Relaxed surfaces of LiNaBi2O6 (P21/c)

Miller indices refer to the conventional cell with roughly a = 5.1 Å, b = 9.0 Å, c = 10.9 Å, beta = 90.3°. A slab's termination, or an adsorbate's site, needn't be the most stable one. Unless it was free, the lattice is the bulk crystal's, which may come from another functional.

A (10-1) slab (16 Bi, 8 Li, 8 Na and 48 O atoms), relaxed in r2SCAN with the first 42 atoms held:
80
Lattice="9.0312 0 0 0 12.0991 0 0 0 25.555" pbc="T T F"
O 8.304 1.154 10.423
O 3.788 8.108 10.527
O 2.209 1.02 10.772
Bi 5.32 3.508 10.997
Bi 5.266 9.557 11.034
O 5.399 1.356 11.073
Na 1.983 9.281 11.148
Li 1.715 2.907 11.238
O 5.292 5.606 11.288
O 2.289 5.554 11.461
O 8.451 5.583 11.53
O 0.581 10.799 11.722
O 6.742 10.829 11.792
Li 7.316 1.377 12.015
O 3.739 10.777 11.965
Na 7.049 7.101 12.104
O 3.632 2.927 12.18
Bi 3.765 6.825 12.219
Bi 3.711 0.776 12.255
O 6.822 3.263 12.48
O 5.243 8.274 12.725
O 0.727 3.13 12.83
O 2.307 8.141 13.075
Bi 8.281 4.578 13.336
Bi 8.227 10.628 13.3
O 8.148 8.477 13.375
Na 2.533 4.302 13.451
Li 2.8 10.027 13.54
O 8.255 0.627 13.59
O 2.227 0.575 13.763
O 5.096 0.604 13.833
O 3.935 5.821 14.025
O 6.804 5.85 14.094
O 0.776 5.798 14.267
Li 6.231 8.497 14.317
Na 6.498 2.123 14.407
Bi 0.75 1.846 14.521
O 0.883 10.047 14.482
Bi 0.804 7.896 14.558
O 6.724 10.383 14.783
O 8.304 3.295 15.028
O 3.788 10.25 15.132
Li 8.52 0.079 7.338
O 7.27 1.456 7.572
O 0.903 0.94 8.241
Bi 8.124 8.701 8.579
Na 2.823 2.18 8.707
O 8.357 10.77 8.772
Bi 8.348 2.521 8.872
O 4.704 10.538 9.068
O 2.407 10.562 9.109
O 3.599 11.353 9.084
Na 6.374 0.134 9.407
O 0.98 3.556 9.428
O 4.169 3.737 9.406
O 7.022 3.855 9.606
Li 5.222 6.684 9.704
O 0.461 8.077 9.903
O 6.5 8.267 9.855
Bi 0.823 5.794 10.033
Bi 0.771 11.874 9.975
Bi 5.339 5.61 15.522
Bi 5.287 11.629 15.58
O 1.984 3.137 15.7
O 4.976 3.326 15.652
Li 0.707 4.72 15.851
O 2.506 7.548 15.949
O 8.684 7.666 16.149
O 5.495 7.847 16.127
Na 1.859 11.27 16.148
O 6.922 0.842 16.446
O 8.115 0.051 16.471
O 0.189 0.866 16.487
Bi 3.832 8.883 16.684
O 3.841 0.634 16.783
Na 7.338 9.223 16.848
Bi 3.608 2.703 16.976
O 5.419 10.463 17.314
O 2.754 9.948 17.983
Li 4.004 11.325 18.217

A (10-1) slab with OH added as an adsorbate (16 Bi, 1 H, 8 Li, 8 Na and 49 O atoms, net moment 1 μB), relaxed in r2SCAN with the first 58 atoms held:
82
Lattice="9.0312 0 0 0 12.0991 0 0 0 25.555" pbc="T T F"
Li 8.52 0.079 6.088
O 7.27 1.456 6.322
O 0.903 0.94 6.991
Bi 8.124 8.701 7.329
Na 2.823 2.18 7.457
O 8.357 10.77 7.522
Bi 8.348 2.521 7.622
O 4.704 10.538 7.818
O 3.599 11.353 7.834
O 2.407 10.562 7.859
Na 6.374 0.134 8.157
O 0.98 3.556 8.178
O 4.169 3.737 8.156
O 7.022 3.855 8.356
Li 5.222 6.684 8.454
O 6.5 8.267 8.605
O 0.461 8.077 8.653
Bi 0.771 11.874 8.725
Bi 0.823 5.794 8.783
O 8.304 1.154 9.173
O 3.788 8.108 9.277
O 2.209 1.02 9.522
Bi 5.32 3.508 9.747
O 5.399 1.356 9.823
Bi 5.266 9.557 9.784
Na 1.983 9.281 9.898
Li 1.715 2.907 9.988
O 5.292 5.606 10.038
O 2.289 5.554 10.211
O 8.451 5.583 10.28
O 0.581 10.799 10.472
O 6.742 10.829 10.542
O 3.739 10.777 10.715
Li 7.316 1.377 10.765
O 3.632 2.927 10.93
Na 7.049 7.101 10.854
Bi 3.711 0.776 11.005
Bi 3.765 6.825 10.969
O 6.822 3.263 11.23
O 5.243 8.274 11.475
O 0.727 3.13 11.58
O 2.307 8.141 11.825
Bi 8.227 10.628 12.05
Bi 8.281 4.578 12.086
O 8.148 8.477 12.125
Na 2.533 4.302 12.201
O 8.255 0.627 12.34
Li 2.8 10.027 12.29
O 2.227 0.575 12.513
O 5.096 0.604 12.583
O 3.935 5.821 12.775
O 6.804 5.85 12.844
O 0.776 5.798 13.017
Li 6.231 8.497 13.067
Na 6.498 2.123 13.157
O 0.883 10.047 13.232
Bi 0.75 1.846 13.271
Bi 0.804 7.896 13.308
O 6.783 10.311 13.552
O 8.356 3.419 13.836
O 3.716 10.203 13.879
Bi 5.334 5.662 14.3
Bi 5.236 11.533 14.294
O 2.01 3.119 14.436
O 4.985 3.351 14.373
Li 0.74 4.646 14.596
O 5.371 7.891 14.636
O 2.188 7.632 14.826
Na 1.868 11.286 14.886
O 8.569 7.581 14.989
O 6.887 0.782 15.142
O 8.093 0.03 15.182
O 0.142 0.865 15.228
O 3.863 0.628 15.486
Bi 3.78 8.814 15.583
Bi 3.653 2.693 15.707
Na 7.172 9.174 15.727
O 5.36 10.43 16.071
O 2.636 10.048 16.666
Li 3.935 11.349 16.931
O 4.197 7.402 17.1
H 3.546 7.567 17.793

A (10-1) slab with OH added as an adsorbate (16 Bi, 1 H, 8 Li, 8 Na and 49 O atoms), relaxed in r2SCAN with the first 58 atoms held:
82
Lattice="9.0312 0 0 0 12.0991 0 0 0 25.555" pbc="T T F"
Li 8.52 0.079 6.088
O 7.27 1.456 6.322
O 0.903 0.94 6.991
Bi 8.124 8.701 7.329
Na 2.823 2.18 7.457
O 8.357 10.77 7.522
Bi 8.348 2.521 7.622
O 4.704 10.538 7.818
O 3.599 11.353 7.834
O 2.407 10.562 7.859
Na 6.374 0.134 8.157
O 0.98 3.556 8.178
O 4.169 3.737 8.156
O 7.022 3.855 8.356
Li 5.222 6.684 8.454
O 6.5 8.267 8.605
O 0.461 8.077 8.653
Bi 0.771 11.874 8.725
Bi 0.823 5.794 8.783
O 8.304 1.154 9.173
O 3.788 8.108 9.277
O 2.209 1.02 9.522
Bi 5.32 3.508 9.747
O 5.399 1.356 9.823
Bi 5.266 9.557 9.784
Na 1.983 9.281 9.898
Li 1.715 2.907 9.988
O 5.292 5.606 10.038
O 2.289 5.554 10.211
O 8.451 5.583 10.28
O 0.581 10.799 10.472
O 6.742 10.829 10.542
O 3.739 10.777 10.715
Li 7.316 1.377 10.765
O 3.632 2.927 10.93
Na 7.049 7.101 10.854
Bi 3.711 0.776 11.005
Bi 3.765 6.825 10.969
O 6.822 3.263 11.23
O 5.243 8.274 11.475
O 0.727 3.13 11.58
O 2.307 8.141 11.825
Bi 8.227 10.628 12.05
Bi 8.281 4.578 12.086
O 8.148 8.477 12.125
Na 2.533 4.302 12.201
O 8.255 0.627 12.34
Li 2.8 10.027 12.29
O 2.227 0.575 12.513
O 5.096 0.604 12.583
O 3.935 5.821 12.775
O 6.804 5.85 12.844
O 0.776 5.798 13.017
Li 6.231 8.497 13.067
Na 6.498 2.123 13.157
O 0.883 10.047 13.232
Bi 0.75 1.846 13.271
Bi 0.804 7.896 13.308
O 6.782 10.299 13.595
O 8.332 3.421 13.836
O 3.741 10.253 13.876
O 4.964 3.329 14.346
Bi 5.344 5.563 14.263
Bi 5.307 11.609 14.309
O 1.989 3.143 14.463
Li 0.601 4.723 14.674
Na 1.878 11.357 14.845
O 2.297 7.639 14.873
O 5.407 7.846 14.886
O 8.539 7.483 15.077
O 8.126 0.042 15.216
O 6.911 0.822 15.193
O 0.175 0.887 15.262
O 3.846 0.64 15.505
Bi 3.802 8.946 15.481
Bi 3.617 2.706 15.707
Na 7.231 9.227 15.706
H 1.136 6.934 15.837
O 0.234 6.5 15.852
O 5.361 10.463 16.095
O 2.667 10.027 16.725
Li 3.947 11.399 16.949

A (10-1) slab with OH added as an adsorbate (16 Bi, 1 H, 8 Li, 8 Na and 49 O atoms), relaxed in r2SCAN with the first 58 atoms held:
82
Lattice="9.0312 0 0 0 12.0991 0 0 0 25.555" pbc="T T F"
Li 8.52 0.079 6.088
O 7.27 1.456 6.322
O 0.903 0.94 6.991
Bi 8.124 8.701 7.329
Na 2.823 2.18 7.457
O 8.357 10.77 7.522
Bi 8.348 2.521 7.622
O 4.704 10.538 7.818
O 3.599 11.353 7.834
O 2.407 10.562 7.859
Na 6.374 0.134 8.157
O 0.98 3.556 8.178
O 4.169 3.737 8.156
O 7.022 3.855 8.356
Li 5.222 6.684 8.454
O 6.5 8.267 8.605
O 0.461 8.077 8.653
Bi 0.771 11.874 8.725
Bi 0.823 5.794 8.783
O 8.304 1.154 9.173
O 3.788 8.108 9.277
O 2.209 1.02 9.522
Bi 5.32 3.508 9.747
O 5.399 1.356 9.823
Bi 5.266 9.557 9.784
Na 1.983 9.281 9.898
Li 1.715 2.907 9.988
O 5.292 5.606 10.038
O 2.289 5.554 10.211
O 8.451 5.583 10.28
O 0.581 10.799 10.472
O 6.742 10.829 10.542
O 3.739 10.777 10.715
Li 7.316 1.377 10.765
O 3.632 2.927 10.93
Na 7.049 7.101 10.854
Bi 3.711 0.776 11.005
Bi 3.765 6.825 10.969
O 6.822 3.263 11.23
O 5.243 8.274 11.475
O 0.727 3.13 11.58
O 2.307 8.141 11.825
Bi 8.227 10.628 12.05
Bi 8.281 4.578 12.086
O 8.148 8.477 12.125
Na 2.533 4.302 12.201
O 8.255 0.627 12.34
Li 2.8 10.027 12.29
O 2.227 0.575 12.513
O 5.096 0.604 12.583
O 3.935 5.821 12.775
O 6.804 5.85 12.844
O 0.776 5.798 13.017
Li 6.231 8.497 13.067
Na 6.498 2.123 13.157
O 0.883 10.047 13.232
Bi 0.75 1.846 13.271
Bi 0.804 7.896 13.308
O 6.766 10.309 13.582
O 8.345 3.437 13.845
O 3.732 10.261 13.871
Bi 5.342 5.555 14.262
Bi 5.298 11.616 14.306
O 4.975 3.319 14.358
O 2.009 3.149 14.462
Li 0.71 4.635 14.592
O 2.274 7.659 14.885
O 5.412 7.837 14.863
Na 1.851 11.334 14.871
O 8.569 7.458 15.086
O 8.113 0.049 15.219
O 6.897 0.831 15.19
O 0.162 0.891 15.274
O 3.831 0.631 15.511
Bi 3.819 8.938 15.455
Bi 3.626 2.697 15.718
Na 7.236 9.278 15.679
H 1.043 8.063 16.082
O 5.35 10.461 16.083
O 0.07 8.18 16.227
O 2.683 9.968 16.737
Li 3.937 11.371 16.954

A (10-1) slab with OH added as an adsorbate (16 Bi, 1 H, 8 Li, 8 Na and 49 O atoms, net moment 1 μB), relaxed in r2SCAN with the first 58 atoms held:
82
Lattice="9.0312 0 0 0 12.0991 0 0 0 25.555" pbc="T T F"
Li 8.52 0.079 6.088
O 7.27 1.456 6.322
O 0.903 0.94 6.991
Bi 8.124 8.701 7.329
Na 2.823 2.18 7.457
O 8.357 10.77 7.522
Bi 8.348 2.521 7.622
O 4.704 10.538 7.818
O 3.599 11.353 7.834
O 2.407 10.562 7.859
Na 6.374 0.134 8.157
O 0.98 3.556 8.178
O 4.169 3.737 8.156
O 7.022 3.855 8.356
Li 5.222 6.684 8.454
O 6.5 8.267 8.605
O 0.461 8.077 8.653
Bi 0.771 11.874 8.725
Bi 0.823 5.794 8.783
O 8.304 1.154 9.173
O 3.788 8.108 9.277
O 2.209 1.02 9.522
Bi 5.32 3.508 9.747
O 5.399 1.356 9.823
Bi 5.266 9.557 9.784
Na 1.983 9.281 9.898
Li 1.715 2.907 9.988
O 5.292 5.606 10.038
O 2.289 5.554 10.211
O 8.451 5.583 10.28
O 0.581 10.799 10.472
O 6.742 10.829 10.542
O 3.739 10.777 10.715
Li 7.316 1.377 10.765
O 3.632 2.927 10.93
Na 7.049 7.101 10.854
Bi 3.711 0.776 11.005
Bi 3.765 6.825 10.969
O 6.822 3.263 11.23
O 5.243 8.274 11.475
O 0.727 3.13 11.58
O 2.307 8.141 11.825
Bi 8.227 10.628 12.05
Bi 8.281 4.578 12.086
O 8.148 8.477 12.125
Na 2.533 4.302 12.201
O 8.255 0.627 12.34
Li 2.8 10.027 12.29
O 2.227 0.575 12.513
O 5.096 0.604 12.583
O 3.935 5.821 12.775
O 6.804 5.85 12.844
O 0.776 5.798 13.017
Li 6.231 8.497 13.067
Na 6.498 2.123 13.157
O 0.883 10.047 13.232
Bi 0.75 1.846 13.271
Bi 0.804 7.896 13.308
O 6.761 10.331 13.551
O 8.367 3.396 13.839
O 3.777 10.236 13.853
Bi 5.284 5.593 14.305
Bi 5.295 11.615 14.319
O 2.048 3.123 14.373
O 5.124 3.409 14.46
Li 0.763 4.688 14.593
O 2.465 7.587 14.733
O 8.689 7.662 14.908
O 5.46 7.761 14.891
Na 1.903 11.321 14.858
O 8.153 0.021 15.199
O 6.95 0.788 15.189
O 0.208 0.859 15.229
O 3.962 0.676 15.503
H 2.961 6.065 15.455
Bi 3.827 8.91 15.454
Na 7.363 9.209 15.633
Bi 3.623 2.845 15.738
O 3.571 5.339 15.741
O 5.421 10.39 16.046
O 2.743 10.016 16.709
Li 4.033 11.379 16.937

A (10-1) slab with OH added as an adsorbate (16 Bi, 1 H, 8 Li, 8 Na and 49 O atoms, net moment 1 μB), relaxed in r2SCAN with the first 58 atoms held:
82
Lattice="9.0312 0 0 0 12.0991 0 0 0 25.555" pbc="T T F"
Li 8.52 0.079 6.088
O 7.27 1.456 6.322
O 0.903 0.94 6.991
Bi 8.124 8.701 7.329
Na 2.823 2.18 7.457
O 8.357 10.77 7.522
Bi 8.348 2.521 7.622
O 4.704 10.538 7.818
O 3.599 11.353 7.834
O 2.407 10.562 7.859
Na 6.374 0.134 8.157
O 0.98 3.556 8.178
O 4.169 3.737 8.156
O 7.022 3.855 8.356
Li 5.222 6.684 8.454
O 6.5 8.267 8.605
O 0.461 8.077 8.653
Bi 0.771 11.874 8.725
Bi 0.823 5.794 8.783
O 8.304 1.154 9.173
O 3.788 8.108 9.277
O 2.209 1.02 9.522
Bi 5.32 3.508 9.747
O 5.399 1.356 9.823
Bi 5.266 9.557 9.784
Na 1.983 9.281 9.898
Li 1.715 2.907 9.988
O 5.292 5.606 10.038
O 2.289 5.554 10.211
O 8.451 5.583 10.28
O 0.581 10.799 10.472
O 6.742 10.829 10.542
O 3.739 10.777 10.715
Li 7.316 1.377 10.765
O 3.632 2.927 10.93
Na 7.049 7.101 10.854
Bi 3.711 0.776 11.005
Bi 3.765 6.825 10.969
O 6.822 3.263 11.23
O 5.243 8.274 11.475
O 0.727 3.13 11.58
O 2.307 8.141 11.825
Bi 8.227 10.628 12.05
Bi 8.281 4.578 12.086
O 8.148 8.477 12.125
Na 2.533 4.302 12.201
O 8.255 0.627 12.34
Li 2.8 10.027 12.29
O 2.227 0.575 12.513
O 5.096 0.604 12.583
O 3.935 5.821 12.775
O 6.804 5.85 12.844
O 0.776 5.798 13.017
Li 6.231 8.497 13.067
Na 6.498 2.123 13.157
O 0.883 10.047 13.232
Bi 0.75 1.846 13.271
Bi 0.804 7.896 13.308
O 6.761 10.308 13.557
O 8.279 3.299 13.757
O 3.763 10.189 13.832
O 2.083 3.09 14.304
Bi 5.345 5.471 14.326
Bi 5.272 11.603 14.317
O 4.986 3.284 14.412
Li 1.869 5.483 14.654
O 2.227 7.59 14.813
Na 1.927 11.351 14.81
O 5.357 7.757 14.914
O 8.6 7.701 14.999
O 6.936 0.746 15.197
O 0.204 0.819 15.218
O 8.143 12.078 15.186
Bi 3.789 8.892 15.438
O 3.88 0.558 15.473
Bi 3.556 2.744 15.747
Na 7.318 9.383 15.702
O 3.282 5.108 15.853
O 5.353 10.387 16.062
H 3.261 5.57 16.696
O 2.657 9.943 16.684
Li 3.952 11.337 16.919

A (10-1) slab (16 Bi, 8 Li, 8 Na and 48 O atoms), relaxed in r2SCAN with the first 58 atoms held:
80
Lattice="9.0312 0 0 0 12.0991 0 0 0 25.555" pbc="T T F"
Li 8.52 0.079 6.088
O 7.27 1.456 6.322
O 0.903 0.94 6.991
Bi 8.124 8.701 7.329
Na 2.823 2.18 7.457
O 8.357 10.77 7.522
Bi 8.348 2.521 7.622
O 4.704 10.538 7.818
O 3.599 11.353 7.834
O 2.407 10.562 7.859
Na 6.374 0.134 8.157
O 0.98 3.556 8.178
O 4.169 3.737 8.156
O 7.022 3.855 8.356
Li 5.222 6.684 8.454
O 6.5 8.267 8.605
O 0.461 8.077 8.653
Bi 0.771 11.874 8.725
Bi 0.823 5.794 8.783
O 8.304 1.154 9.173
O 3.788 8.108 9.277
O 2.209 1.02 9.522
Bi 5.32 3.508 9.747
O 5.399 1.356 9.823
Bi 5.266 9.557 9.784
Na 1.983 9.281 9.898
Li 1.715 2.907 9.988
O 5.292 5.606 10.038
O 2.289 5.554 10.211
O 8.451 5.583 10.28
O 0.581 10.799 10.472
O 6.742 10.829 10.542
O 3.739 10.777 10.715
Li 7.316 1.377 10.765
O 3.632 2.927 10.93
Na 7.049 7.101 10.854
Bi 3.711 0.776 11.005
Bi 3.765 6.825 10.969
O 6.822 3.263 11.23
O 5.243 8.274 11.475
O 0.727 3.13 11.58
O 2.307 8.141 11.825
Bi 8.227 10.628 12.05
Bi 8.281 4.578 12.086
O 8.148 8.477 12.125
Na 2.533 4.302 12.201
O 8.255 0.627 12.34
Li 2.8 10.027 12.29
O 2.227 0.575 12.513
O 5.096 0.604 12.583
O 3.935 5.821 12.775
O 6.804 5.85 12.844
O 0.776 5.798 13.017
Li 6.231 8.497 13.067
Na 6.498 2.123 13.157
O 0.883 10.047 13.232
Bi 0.75 1.846 13.271
Bi 0.804 7.896 13.308
O 6.767 10.332 13.543
O 8.35 3.403 13.837
O 3.752 10.268 13.845
Bi 5.343 5.608 14.271
Bi 5.299 11.6 14.305
O 2.007 3.117 14.443
O 4.99 3.326 14.389
Li 0.704 4.724 14.601
O 2.498 7.536 14.695
O 8.688 7.66 14.901
O 5.478 7.851 14.853
Na 1.859 11.285 14.889
O 8.119 0.046 15.213
O 6.92 0.824 15.175
O 0.18 0.873 15.236
Bi 3.815 8.887 15.401
O 3.87 0.621 15.515
Na 7.331 9.191 15.607
Bi 3.631 2.687 15.715
O 5.414 10.442 16.038
O 2.749 9.955 16.709
Li 4.01 11.321 16.944

A (10-1) slab (16 Bi, 8 Li, 8 Na and 48 O atoms), relaxed in HSE06+D4 with the first 58 atoms held:
80
Lattice="9.0312 0 0 0 12.0991 0 0 0 25.555" pbc="T T F"
Li 8.52 0.079 6.088
O 7.27 1.456 6.322
O 0.903 0.94 6.991
Bi 8.124 8.701 7.329
Na 2.823 2.18 7.457
O 8.357 10.77 7.522
Bi 8.348 2.521 7.622
O 4.704 10.538 7.818
O 3.599 11.353 7.834
O 2.407 10.562 7.859
Na 6.374 0.134 8.157
O 0.98 3.556 8.178
O 4.169 3.737 8.156
O 7.022 3.855 8.356
Li 5.222 6.684 8.454
O 6.5 8.267 8.605
O 0.461 8.077 8.653
Bi 0.771 11.874 8.725
Bi 0.823 5.794 8.783
O 8.304 1.154 9.173
O 3.788 8.108 9.277
O 2.209 1.02 9.522
Bi 5.32 3.508 9.747
O 5.399 1.356 9.823
Bi 5.266 9.557 9.784
Na 1.983 9.281 9.898
Li 1.715 2.907 9.988
O 5.292 5.606 10.038
O 2.289 5.554 10.211
O 8.451 5.583 10.28
O 0.581 10.799 10.472
O 6.742 10.829 10.542
O 3.739 10.777 10.715
Li 7.316 1.377 10.765
O 3.632 2.927 10.93
Na 7.049 7.101 10.854
Bi 3.711 0.776 11.005
Bi 3.765 6.825 10.969
O 6.822 3.263 11.23
O 5.243 8.274 11.475
O 0.727 3.13 11.58
O 2.307 8.141 11.825
Bi 8.227 10.628 12.05
Bi 8.281 4.578 12.086
O 8.148 8.477 12.125
Na 2.533 4.302 12.201
O 8.255 0.627 12.34
Li 2.8 10.027 12.29
O 2.227 0.575 12.513
O 5.096 0.604 12.583
O 3.935 5.821 12.775
O 6.804 5.85 12.844
O 0.776 5.798 13.017
Li 6.231 8.497 13.067
Na 6.498 2.123 13.157
O 0.883 10.047 13.232
Bi 0.75 1.846 13.271
Bi 0.804 7.896 13.308
O 6.759 10.338 13.491
O 8.374 3.399 13.812
O 3.775 10.288 13.807
Bi 5.342 5.611 14.249
O 4.984 3.35 14.348
Bi 5.323 11.599 14.266
O 2.006 3.076 14.415
Li 0.716 4.703 14.562
O 2.507 7.571 14.647
O 5.46 7.861 14.816
O 8.709 7.672 14.892
Na 1.853 11.278 14.878
O 8.133 0.032 15.132
O 6.942 0.79 15.105
O 0.184 0.868 15.168
Bi 3.824 8.903 15.327
O 3.927 0.625 15.462
Na 7.345 9.194 15.576
Bi 3.651 2.67 15.659
O 5.431 10.447 15.966
O 2.8 9.947 16.654
Li 4.047 11.311 16.875

A (10-1) slab with OH added as an adsorbate (16 Bi, 1 H, 8 Li, 8 Na and 49 O atoms, net moment 1 μB), relaxed in HSE06+D4 with the first 58 atoms held:
82
Lattice="9.0312 0 0 0 12.0991 0 0 0 25.555" pbc="T T F"
Li 8.52 0.079 6.088
O 7.27 1.456 6.322
O 0.903 0.94 6.991
Bi 8.124 8.701 7.329
Na 2.823 2.18 7.457
O 8.357 10.77 7.522
Bi 8.348 2.521 7.622
O 4.704 10.538 7.818
O 3.599 11.353 7.834
O 2.407 10.562 7.859
Na 6.374 0.134 8.157
O 0.98 3.556 8.178
O 4.169 3.737 8.156
O 7.022 3.855 8.356
Li 5.222 6.684 8.454
O 6.5 8.267 8.605
O 0.461 8.077 8.653
Bi 0.771 11.874 8.725
Bi 0.823 5.794 8.783
O 8.304 1.154 9.173
O 3.788 8.108 9.277
O 2.209 1.02 9.522
Bi 5.32 3.508 9.747
O 5.399 1.356 9.823
Bi 5.266 9.557 9.784
Na 1.983 9.281 9.898
Li 1.715 2.907 9.988
O 5.292 5.606 10.038
O 2.289 5.554 10.211
O 8.451 5.583 10.28
O 0.581 10.799 10.472
O 6.742 10.829 10.542
O 3.739 10.777 10.715
Li 7.316 1.377 10.765
O 3.632 2.927 10.93
Na 7.049 7.101 10.854
Bi 3.711 0.776 11.005
Bi 3.765 6.825 10.969
O 6.822 3.263 11.23
O 5.243 8.274 11.475
O 0.727 3.13 11.58
O 2.307 8.141 11.825
Bi 8.227 10.628 12.05
Bi 8.281 4.578 12.086
O 8.148 8.477 12.125
Na 2.533 4.302 12.201
O 8.255 0.627 12.34
Li 2.8 10.027 12.29
O 2.227 0.575 12.513
O 5.096 0.604 12.583
O 3.935 5.821 12.775
O 6.804 5.85 12.844
O 0.776 5.798 13.017
Li 6.231 8.497 13.067
Na 6.498 2.123 13.157
O 0.883 10.047 13.232
Bi 0.75 1.846 13.271
Bi 0.804 7.896 13.308
O 6.747 10.349 13.559
O 8.286 3.567 13.837
O 3.721 10.24 13.826
Bi 5.359 5.504 14.226
Bi 5.224 11.613 14.249
O 5.025 3.343 14.315
O 2.1 3.334 14.524
Li 0.727 4.63 14.569
Na 1.823 11.392 14.803
O 2.228 7.716 14.853
O 5.348 7.852 14.905
O 8.544 7.553 15.015
O 6.78 0.817 15.22
O 3.797 0.642 15.395
Bi 3.789 8.953 15.406
O 7.831 12.066 15.578
O 8.922 0.612 15.748
Bi 3.657 2.74 15.676
Na 7.174 9.311 15.671
H 0.999 8.12 16.046
O 5.305 10.51 16.003
O 0.027 8.235 16.164
O 2.686 9.966 16.682
Li 3.898 11.414 16.854
